Relaxed structures from a DFT study of one Au atom on free-standing monolayer 1H-MoTe2 with one Mo vacancy

They can include metastable forms and reference structures, such as a clean host or a free molecule. Learned potentials proposed many of the starting structures, and made any amorphous part.

A slab (Mo20Te42, net moment 2 μB), relaxed in r2SCAN+rVV10:
62
Lattice="15.928 3.0653 0 -10.6187 12.2614 0 0 0 18" pbc="T T F"
Te 10.545 2.039 7.148
Te -1.77 5.169 7.135
Te 1.748 5.171 7.14
Te -5.265 11.237 7.15
Te 3.531 2.057 7.212
Te 7.051 2.063 7.202
Te 5.28 5.147 7.21
Te 8.821 5.127 7.209
Te 12.363 5.121 7.216
Te -7.055 8.194 7.171
Te -3.547 8.193 7.211
Te -0.007 8.189 7.219
Te 3.533 8.217 7.208
Te 7.078 8.214 7.212
Te 10.622 8.195 7.205
Te -1.773 11.259 7.209
Te 1.73 11.261 7.168
Te 5.3 11.291 7.204
Te -8.827 11.286 7.332
Te 3.495 14.359 7.334
Te -0.018 1.929 7.494
Mo 5.295 3.098 9
Mo 8.825 3.062 9
Mo 12.199 3.054 9
Mo 1.842 3.247 9
Mo -1.872 3.251 9
Mo -3.516 6.143 9
Mo -0.011 6.109 9
Mo 3.488 6.166 9
Mo 7.056 6.162 9
Mo 10.59 6.155 9
Mo -5.325 9.237 9
Mo -1.78 9.217 9
Mo 1.757 9.239 9
Mo 5.303 9.243 9
Mo 8.869 9.239 9
Mo 3.465 12.209 9
Mo 7.132 12.206 9
Mo -6.922 12.255 9
Mo -3.552 12.271 9
Mo -0.003 12.303 9
Te -0.018 1.929 10.505
Te -8.827 11.286 10.669
Te 3.495 14.359 10.665
Te 3.531 2.057 10.788
Te 7.051 2.063 10.798
Te 5.28 5.147 10.79
Te 8.821 5.127 10.791
Te 12.363 5.121 10.784
Te -7.055 8.194 10.83
Te -3.546 8.193 10.789
Te -0.007 8.189 10.781
Te 3.533 8.217 10.792
Te 7.078 8.214 10.788
Te 10.622 8.195 10.795
Te -1.773 11.259 10.792
Te 1.73 11.261 10.832
Te 5.3 11.291 10.796
Te 10.545 2.04 10.852
Te -1.77 5.169 10.865
Te 1.748 5.172 10.86
Te -5.265 11.237 10.85

A slab (AuMo20Te42, net moment 3 μB), relaxed in r2SCAN+rVV10:
63
Lattice="15.928 3.0653 0 -10.6187 12.2614 0 0 0 18" pbc="T T F"
Te 7.065 2.044 6.246
Te 5.305 5.115 6.248
Te 8.867 5.088 6.243
Te -1.775 5.166 6.217
Te 1.766 5.17 6.215
Te -7.026 8.138 6.153
Te -3.553 8.202 6.236
Te 3.533 8.195 6.221
Te 7.099 8.164 6.231
Te 10.634 8.155 6.242
Te -5.327 11.234 6.203
Te 1.707 11.204 6.159
Te 5.309 11.224 6.245
Te 0.005 14.285 6.208
Te 3.509 2.061 6.254
Te 12.426 5.11 6.252
Te -0.012 8.168 6.262
Te -1.784 11.253 6.251
Te -8.949 11.219 6.41
Te 3.629 14.271 6.404
Te 0.003 2.058 6.495
Mo 8.863 3.034 8.036
Mo 5.297 3.067 8.043
Mo 12.313 3.059 8.039
Mo 7.098 6.125 8.03
Mo 10.637 6.109 8.041
Mo -3.54 6.163 8.026
Mo 3.524 6.174 8.025
Mo -5.353 9.206 8.026
Mo -1.785 9.208 8.038
Mo 1.762 9.221 8.035
Mo 5.316 9.17 8.021
Mo 8.871 9.214 8.025
Mo 3.409 12.1 8.019
Mo 7.208 12.104 8.015
Mo -7.007 12.266 8.039
Mo -3.575 12.256 8.037
Mo 0.028 12.262 8.033
Mo -1.845 3.225 8.075
Mo 1.845 3.233 8.076
Mo -0.005 6.114 8.066
Te -8.973 11.222 9.612
Te 3.653 14.277 9.622
Te 0.002 2.062 9.725
Te 7.071 2.043 9.832
Te 5.308 5.127 9.82
Te 8.857 5.091 9.828
Te -3.562 8.203 9.825
Te -0.009 8.192 9.831
Te 3.545 8.199 9.832
Te 7.097 8.171 9.817
Te 10.626 8.168 9.821
Te 5.313 11.227 9.79
Te -1.783 11.255 9.821
Te 3.531 2.046 9.853
Te 12.403 5.097 9.853
Te -1.802 5.193 9.9
Te 1.795 5.198 9.901
Te -7.036 8.145 9.89
Te -5.322 11.222 9.865
Te 1.721 11.215 9.899
Te 0.001 14.279 9.863
Au -0.008 3.523 11.847

A slab (AuMo20Te42, net moment 1 μB), relaxed in r2SCAN+rVV10:
63
Lattice="15.928 3.0653 0 -10.6187 12.2614 0 0 0 18" pbc="T T F"
Te 7 2.036 6.244
Te 1.696 5.108 6.213
Te 5.229 5.1 6.244
Te 8.776 5.094 6.232
Te -1.821 5.18 6.16
Te 3.495 8.182 6.247
Te 10.587 8.166 6.223
Te -5.312 11.213 6.219
Te -1.793 11.234 6.237
Te 8.85 11.209 6.219
Te 1.722 11.256 6.207
Te -0.113 14.273 6.153
Te 3.468 2.006 6.254
Te 12.322 5.113 6.251
Te -3.592 8.184 6.265
Te -0.033 8.178 6.252
Te 7.033 8.17 6.251
Te 5.288 11.253 6.254
Te -0.129 1.977 6.403
Te 3.52 14.403 6.411
Te -8.888 11.224 6.496
Mo 8.799 3.036 8.026
Mo 12.132 3.024 8.017
Mo 1.746 3.124 8.042
Mo 5.227 3.058 8.043
Mo -1.892 3.259 8.02
Mo -3.568 6.12 8.037
Mo -0.066 6.105 8.035
Mo 3.453 6.13 8.038
Mo 7.011 6.112 8.031
Mo 10.537 6.136 8.022
Mo -1.803 9.2 8.04
Mo 1.731 9.225 8.038
Mo 5.263 9.202 8.045
Mo 8.843 9.183 8.027
Mo -3.564 12.241 8.028
Mo 3.46 12.197 8.04
Mo -0.025 12.291 8.027
Mo -5.374 9.206 8.068
Mo 7.13 12.108 8.079
Mo -6.957 12.243 8.079
Te -0.136 1.952 9.627
Te 3.53 14.42 9.619
Te -8.888 11.225 9.728
Te 7.017 2.036 9.822
Te 5.237 5.107 9.831
Te 8.784 5.092 9.82
Te 12.324 5.109 9.787
Te -3.571 8.169 9.832
Te -0.032 8.176 9.824
Te 3.49 8.178 9.834
Te 7.042 8.162 9.821
Te 10.586 8.153 9.834
Te -1.786 11.241 9.827
Te 3.47 2.034 9.856
Te 1.693 5.116 9.864
Te -1.818 5.162 9.902
Te -5.271 11.222 9.902
Te 5.262 11.241 9.856
Te 8.861 11.169 9.902
Te 1.71 11.259 9.863
Te -0.103 14.279 9.893
Au -7.614 10.499 11.847

A slab (AuMo20Te42, net moment 1 μB), relaxed in r2SCAN+rVV10:
63
Lattice="15.928 3.0653 0 -10.6187 12.2614 0 0 0 18" pbc="T T F"
Te -0.066 2.312 7.117
Te -1.782 5.214 7.103
Te 1.786 5.221 7.124
Te -6.993 8.108 7.113
Te -8.649 11.055 7.119
Te -5.215 11.209 7.121
Te 7.08 2.041 7.188
Te 3.546 2.056 7.162
Te 5.31 5.134 7.191
Te 8.849 5.088 7.218
Te 12.372 5.064 7.245
Te 10.632 8.145 7.204
Te -3.528 8.178 7.201
Te 0.005 8.201 7.201
Te 3.544 8.212 7.212
Te 7.091 8.176 7.211
Te -1.748 11.25 7.222
Te 1.741 11.248 7.193
Te 5.275 11.244 7.244
Te -0.022 14.275 7.193
Te 3.635 14.358 7.532
Au 0.603 0.351 8.792
Mo 1.781 3.224 8.919
Mo -6.941 12.203 8.922
Mo 8.832 3.023 9.01
Mo 5.306 3.076 8.964
Mo -1.873 3.288 8.97
Mo -3.518 6.135 8.992
Mo -0.004 6.132 8.975
Mo 7.079 6.127 8.997
Mo 10.609 6.126 9.011
Mo 3.522 6.153 8.986
Mo -5.315 9.208 8.977
Mo -1.769 9.197 8.999
Mo 1.75 9.217 9.011
Mo 5.323 9.188 9.012
Mo 8.888 9.205 8.997
Mo 7.216 12.068 8.973
Mo -3.554 12.253 8.99
Mo 0.008 12.269 9.037
Mo 12.215 3.022 9.082
Mo 3.43 12.13 9.083
Te -0.061 2.14 10.649
Te 3.505 2.036 10.701
Te -8.798 11.147 10.65
Te 7.032 2.041 10.787
Te 1.766 5.15 10.799
Te 5.297 5.108 10.775
Te 8.837 5.093 10.794
Te 12.388 5.131 10.798
Te -7 8.135 10.848
Te -3.545 8.179 10.778
Te -0.008 8.166 10.788
Te 3.542 8.181 10.795
Te 7.103 8.167 10.791
Te 10.634 8.167 10.796
Te -5.292 11.225 10.807
Te -1.793 11.233 10.798
Te 5.339 11.223 10.803
Te 3.391 14.218 10.823
Te -1.767 5.195 10.851
Te 1.694 11.182 10.897
Te -0.101 14.269 10.896
